Relaxed surfaces of YGeFe11 (P4/nmm)

Miller indices refer to the conventional cell with roughly a = 4.1 Å, c = 20.8 Å. A slab's termination, or an adsorbate's site, needn't be the most stable one. Unless it was free, the lattice is the bulk crystal's, which may come from another functional.

A (112) slab (88 Fe, 8 Ge and 8 Y atoms, net moment 245.6 μB), relaxed in r2SCAN:
104
Lattice="5.7564 0 0 0 21.9816 0 0 0 26.621" pbc="T T F"
Fe 0 13.834 7.845
Fe 2.878 13.977 7.773
Fe 1.442 21.273 8.318
Fe 4.314 21.273 8.318
Fe 0 16.693 8.458
Fe 2.878 16.712 8.456
Ge 0 6.367 8.661
Fe 1.552 12.121 8.748
Fe 4.205 12.121 8.748
Y 2.878 7.019 8.778
Fe 1.46 1.956 9.053
Fe 4.297 1.956 9.053
Fe 0 19.401 9.11
Fe 2.878 19.401 9.114
Y 0 9.406 9.267
Ge 2.878 9.973 9.308
Fe 1.434 14.927 9.408
Fe 4.322 14.927 9.408
Fe 1.464 4.494 9.627
Fe 4.293 4.494 9.627
Fe 0 0.18 9.993
Fe 2.878 0.17 10.006
Fe 1.436 17.646 10.147
Fe 4.321 17.646 10.147
Fe 0 13.112 10.395
Fe 2.878 13.218 10.437
Fe 0 2.918 10.794
Fe 2.878 2.909 10.791
Fe 1.437 20.364 10.933
Fe 4.32 20.364 10.933
Fe 1.513 11.317 11.174
Fe 4.244 11.317 11.174
Fe 0 15.884 11.184
Fe 2.878 15.893 11.187
Ge 2.878 5.707 11.471
Y 0 6.357 11.608
Fe 1.433 1.149 11.787
Fe 4.324 1.149 11.787
Fe 0 18.605 11.923
Fe 2.878 18.602 11.923
Y 2.878 8.751 12.124
Fe 1.423 14.106 12.173
Fe 4.333 14.106 12.173
Ge 0 9.508 12.271
Fe 1.453 3.869 12.549
Fe 4.304 3.869 12.549
Fe 0 21.339 12.708
Fe 2.878 21.342 12.707
Fe 1.439 16.855 12.939
Fe 4.318 16.855 12.939
Fe 0 12.272 13.049
Fe 2.878 12.28 13.061
Fe 0 2.173 13.572
Fe 2.878 2.165 13.56
Fe 1.439 19.571 13.683
Fe 4.318 19.571 13.683
Fe 0 15.087 13.913
Fe 2.878 15.084 13.914
Fe 1.453 10.575 14.072
Fe 4.304 10.575 14.072
Fe 1.423 0.339 14.448
Fe 4.333 0.339 14.448
Ge 0 4.936 14.35
Y 2.878 5.693 14.497
Fe 0 17.821 14.698
Fe 2.878 17.824 14.698
Fe 1.433 13.296 14.834
Fe 4.324 13.296 14.834
Y 0 8.087 15.013
Ge 2.878 8.737 15.15
Fe 1.513 3.127 15.447
Fe 4.244 3.127 15.447
Fe 0 20.542 15.437
Fe 2.878 20.533 15.434
Fe 1.437 16.062 15.688
Fe 4.32 16.062 15.688
Fe 0 11.526 15.827
Fe 2.878 11.536 15.83
Fe 2.878 1.226 16.184
Fe 0 1.333 16.226
Fe 1.436 18.78 16.474
Fe 4.321 18.78 16.474
Fe 0 14.264 16.628
Fe 2.878 14.274 16.615
Fe 1.464 9.951 16.994
Fe 4.293 9.951 16.994
Fe 1.434 21.499 17.213
Fe 4.322 21.499 17.213
Ge 2.878 4.471 17.313
Y 0 5.038 17.354
Fe 0 17.025 17.511
Fe 2.878 17.025 17.508
Fe 1.46 12.488 17.568
Fe 4.297 12.488 17.568
Y 2.878 7.425 17.843
Fe 1.552 2.324 17.874
Fe 4.205 2.324 17.874
Ge 0 8.077 17.96
Fe 0 19.733 18.163
Fe 2.878 19.714 18.165
Fe 1.442 15.153 18.303
Fe 4.314 15.153 18.303
Fe 2.878 0.468 18.848
Fe 0 0.61 18.776

A (113) slab (88 Fe, 8 Ge and 8 Y atoms, net moment 241.8 μB), relaxed in r2SCAN with the first 57 atoms held:
104
Lattice="5.7564 0 0 2.8782 22.9044 0 0 0 29.4509" pbc="T T F"
Fe 5.756 0.393 11.948
Ge 5.756 7.843 11.873
Fe 2.878 0.401 11.951
Fe 4.317 12.431 12.186
Fe 7.195 12.431 12.186
Fe 2.878 16.937 12.467
Fe 5.756 16.936 12.466
Fe 4.317 21.442 12.746
Fe 7.195 21.442 12.746
Fe 2.878 10.568 12.982
Fe 5.756 10.576 12.985
Ge 5.756 3.126 13.06
Y 2.878 3.809 13.338
Fe 4.317 15.073 13.262
Fe 7.195 15.073 13.262
Fe 2.878 19.572 13.539
Fe 5.756 19.573 13.539
Fe 1.439 1.135 13.803
Fe 4.317 1.135 13.803
Fe 1.439 8.749 13.795
Fe 4.317 8.749 13.795
Fe 2.878 13.216 14.06
Fe 5.756 13.216 14.059
Y 5.756 6.075 14.26
Fe 4.317 17.715 14.337
Fe 7.195 17.715 14.337
Ge 2.878 6.758 14.538
Fe 2.878 22.22 14.617
Fe 5.756 22.213 14.614
Fe 1.439 11.346 14.852
Fe 4.317 11.346 14.852
Fe 2.878 15.851 15.132
Fe 5.756 15.852 15.132
Fe 4.317 20.357 15.412
Fe 7.195 20.357 15.412
Fe 5.756 9.483 15.648
Ge 2.878 2.041 15.726
Fe 2.878 9.491 15.651
Fe 4.317 13.988 15.927
Fe 7.195 13.988 15.927
Y 5.756 2.724 16.004
Fe 2.878 18.488 16.205
Fe 5.756 18.487 16.205
Fe 1.439 0.05 16.469
Fe 4.317 0.05 16.469
Fe 1.439 7.664 16.461
Fe 4.317 7.664 16.461
Fe 2.878 12.131 16.725
Fe 5.756 12.131 16.725
Y 2.878 4.99 16.926
Fe 4.317 16.63 17.003
Fe 7.195 16.63 17.003
Ge 5.756 5.673 17.204
Fe 2.878 21.128 17.28
Fe 5.756 21.135 17.283
Fe 1.439 10.261 17.518
Fe 4.317 10.261 17.518
Fe 2.878 12.972 7.742
Fe 5.756 12.966 7.749
Fe 1.423 11.128 8.374
Fe 4.334 11.128 8.374
Fe 2.878 15.462 8.808
Fe 5.756 15.468 8.799
Y 5.756 8.594 9.004
Ge 2.878 9.219 9.15
Fe 4.322 13.598 9.555
Fe 7.191 13.598 9.555
Fe 2.878 18.02 9.866
Fe 5.756 18.027 9.865
Fe 2.878 11.704 10.306
Fe 5.756 11.684 10.29
Fe 4.321 16.184 10.599
Fe 7.192 16.184 10.599
Fe 2.878 20.636 10.945
Fe 5.756 20.634 10.951
Fe 1.439 9.862 11.154
Fe 4.317 9.862 11.154
Fe 2.878 14.314 11.429
Fe 5.756 14.315 11.427
Y 2.878 7.35 11.609
Fe 4.317 18.809 11.659
Fe 7.196 18.809 11.659
Fe 2.878 14.756 17.808
Fe 5.756 14.752 17.807
Fe 4.324 19.216 18.032
Fe 7.189 19.216 18.032
Ge 5.756 0.702 18.424
Fe 4.317 12.903 18.524
Fe 7.196 12.903 18.524
Y 2.878 1.266 18.73
Fe 5.756 17.348 18.883
Fe 2.878 17.353 18.875
Fe 4.333 21.716 19.161
Fe 7.18 21.716 19.161
Fe 4.316 15.492 19.617
Fe 7.197 15.492 19.617
Fe 2.878 19.882 19.917
Fe 5.756 19.862 19.935
Fe 4.303 17.972 20.734
Fe 7.209 17.972 20.734
Ge 5.756 22.253 21.173
Y 2.878 22.789 21.382
Fe 4.252 20.274 21.782
Fe 7.261 20.274 21.782

A (103) slab (66 Fe, 6 Ge and 6 Y atoms, net moment 177.1 μB), relaxed in r2SCAN:
78
Lattice="4.0704 0 0 0 24.4779 0 0 0 25.6911" pbc="T T F"
Fe 3.053 1.251 7.921
Ge 3.053 9.746 7.872
Fe 1.018 17.579 7.868
Fe 1.018 22.112 8.167
Fe 3.053 14.038 8.266
Fe 1.018 10.94 8.4
Fe 3.053 18.886 8.407
Fe 1.018 2.393 8.811
Fe 3.053 23.445 8.759
Fe 1.018 15.335 8.857
Y 1.018 7.958 9.113
Fe 1.018 19.933 9.166
Fe 1.018 0.127 9.294
Fe 3.053 11.853 9.301
Fe 3.053 16.572 9.361
Y 3.053 4.589 9.544
Fe 3.053 21.244 9.698
Fe 1.018 13.128 9.802
Fe 3.053 1.628 10.202
Fe 1.018 17.787 10.207
Fe 3.053 9.71 10.355
Fe 1.018 22.48 10.502
Fe 3.053 14.359 10.584
Fe 3.053 19.05 10.888
Fe 1.018 10.891 10.956
Ge 1.018 3.185 11.124
Fe 3.053 23.801 11.175
Ge 3.053 7.427 11.314
Fe 1.018 15.591 11.283
Fe 1.018 20.295 11.58
Fe 1.018 0.673 11.667
Fe 3.053 12.135 11.702
Fe 3.053 16.839 11.952
Fe 1.018 8.709 12.093
Fe 3.053 21.561 12.258
Fe 1.018 13.382 12.352
Y 1.018 5.711 12.589
Fe 1.018 18.082 12.65
Fe 3.053 9.869 12.773
Fe 1.018 22.842 12.918
Fe 3.053 14.63 13.041
Y 3.053 2.523 13.102
Fe 3.053 19.33 13.339
Fe 1.018 11.15 13.433
Fe 3.053 24.002 13.598
Fe 1.018 15.872 13.739
Fe 3.053 7.56 14.024
Fe 1.018 20.576 13.989
Fe 3.053 12.416 14.111
Ge 1.018 0.806 14.377
Fe 3.053 17.12 14.408
Fe 1.018 8.91 14.516
Ge 3.053 5.048 14.567
Fe 3.053 21.821 14.735
Fe 1.018 13.661 14.803
Fe 1.018 18.352 15.107
Fe 3.053 10.231 15.189
Fe 1.018 23.001 15.336
Fe 1.018 6.605 15.489
Fe 3.053 14.924 15.484
Fe 3.053 19.583 15.889
Fe 1.018 11.467 15.993
Y 1.018 3.645 16.147
Fe 1.018 16.139 16.33
Fe 3.053 8.106 16.397
Fe 1.018 20.858 16.39
Fe 3.053 12.778 16.525
Y 3.053 0.276 16.578
Fe 3.053 17.376 16.834
Fe 3.053 5.841 16.88
Fe 1.018 9.267 16.932
Fe 1.018 13.826 17.284
Fe 3.053 21.771 17.291
Fe 1.018 18.674 17.425
Fe 3.053 10.599 17.524
Fe 1.018 6.983 17.77
Fe 3.053 15.132 17.823
Ge 1.018 22.965 17.819
